Relaxed crystal structures

La4BiTe3 (Pm-3m), relaxed in r2SCAN:
{"group": "Pm-3m", "cell": {"a": 6.536}, "sites": [["Bi", "1a", 0, 0, 0], ["Te", "3c", 0, 0.5, 0.5], ["La", "1b", 0.5, 0.5, 0.5], ["La", "3d", 0.5, 0, 0]]}

LaY3BiTe3 (Pm-3m), relaxed in r2SCAN:
{"group": "Pm-3m", "cell": {"a": 6.295}, "sites": [["Bi", "1a", 0, 0, 0], ["Te", "3c", 0, 0.5, 0.5], ["La", "1b", 0.5, 0.5, 0.5], ["Y", "3d", 0.5, 0, 0]]}

La3BiO4 (P4/mmm), relaxed in r2SCAN:
{"group": "P4/mmm", "cell": {"a": 4.076, "c": 10.754}, "sites": [["La", "1a", 0, 0, 0], ["La", "2h", 0.5, 0.5, 0.2356], ["O", "4i", 0, 0.5, 0.1387], ["Bi", "1b", 0, 0, 0.5]]}

La5Bi2O6 (I4/mmm), relaxed in r2SCAN:
{"group": "I4/mmm", "cell": {"a": 4.063, "c": 36.005}, "sites": [["La", "2a", 0, 0, 0], ["La", "4e", 0, 0, 0.4294], ["La", "4e", 0, 0, 0.2839], ["Bi", "4e", 0, 0, 0.148], ["O", "8g", 0, 0.5, 0.0415], ["O", "4d", 0, 0.5, 0.25]]}

La2BiHfO4 (P4/mmm), relaxed in r2SCAN:
{"group": "P4/mmm", "cell": {"a": 3.814, "c": 9.935}, "sites": [["Hf", "1a", 0, 0, 0], ["La", "2h", 0.5, 0.5, 0.2577], ["O", "4i", 0, 0.5, 0.1237], ["Bi", "1b", 0, 0, 0.5]]}

Sr3La2Bi2Sc2O7 (I4/mmm), relaxed in r2SCAN:
{"group": "I4/mmm", "cell": {"a": 4.097, "c": 37.604}, "sites": [["O", "2a", 0, 0, 0], ["Sr", "2b", 0, 0, 0.5], ["Sc", "4e", 0, 0, 0.0524], ["O", "8g", 0, 0.5, 0.0593], ["Sr", "4e", 0, 0, 0.4009], ["Bi", "4e", 0, 0, 0.1561], ["La", "4e", 0, 0, 0.2821], ["O", "4d", 0, 0.5, 0.25]]}

Sr2LaBiAlO4 (P4/nmm), relaxed in r2SCAN:
{"group": "P4/nmm", "origin": 2, "cell": {"a": 3.864, "c": 21.589}, "sites": [["O", "2a", 0.75, 0.25, 0], ["La", "2c", 0.25, 0.25, 0.0606], ["Bi", "2c", 0.25, 0.25, 0.8289], ["Sr", "2c", 0.25, 0.25, 0.2737], ["O", "4f", 0.75, 0.25, 0.3494], ["Al", "2c", 0.25, 0.25, 0.6352], ["O", "2c", 0.25, 0.25, 0.5524], ["Sr", "2c", 0.25, 0.25, 0.438]]}

Sr5La2Bi2MgAlO9 (Cmmm), relaxed in r2SCAN:
{"group": "Cmmm", "cell": {"a": 50.275, "b": 5.484, "c": 5.484}, "sites": [["Sr", "2a", 0, 0, 0], ["Sr", "2c", 0.5, 0, 0.5], ["O", "2b", 0.5, 0, 0], ["O", "2d", 0, 0, 0.5], ["O", "4g", 0.0492, 0, 0], ["O", "4h", 0.453, 0, 0.5], ["Sr", "4g", 0.4487, 0, 0], ["Sr", "4h", 0.0513, 0, 0.5], ["Al", "4g", 0.0851, 0, 0], ["Mg", "4h", 0.4149, 0, 0.5], ["O", "16r", 0.0934, 0.2385, 0.2385], ["Sr", "4g", 0.3788, 0, 0], ["Sr", "4h", 0.1212, 0, 0.5], ["Bi", "4g", 0.1746, 0, 0], ["Bi", "4h", 0.3257, 0, 0.5], ["La", "4g", 0.2759, 0, 0], ["La", "4h", 0.2241, 0, 0.5], ["O", "8m", 0.25, 0.25, 0.2501]]}

Sr2LaBiAlO4 (P4/nmm), relaxed in PBEsol:
{"group": "P4/nmm", "origin": 2, "cell": {"a": 3.841, "c": 21.368}, "sites": [["O", "2a", 0.75, 0.25, 0], ["La", "2c", 0.25, 0.25, 0.0606], ["Bi", "2c", 0.25, 0.25, 0.8295], ["Sr", "2c", 0.25, 0.25, 0.2731], ["O", "4f", 0.75, 0.25, 0.3484], ["Al", "2c", 0.25, 0.25, 0.6363], ["O", "2c", 0.25, 0.25, 0.5522], ["Sr", "2c", 0.25, 0.25, 0.4379]]}
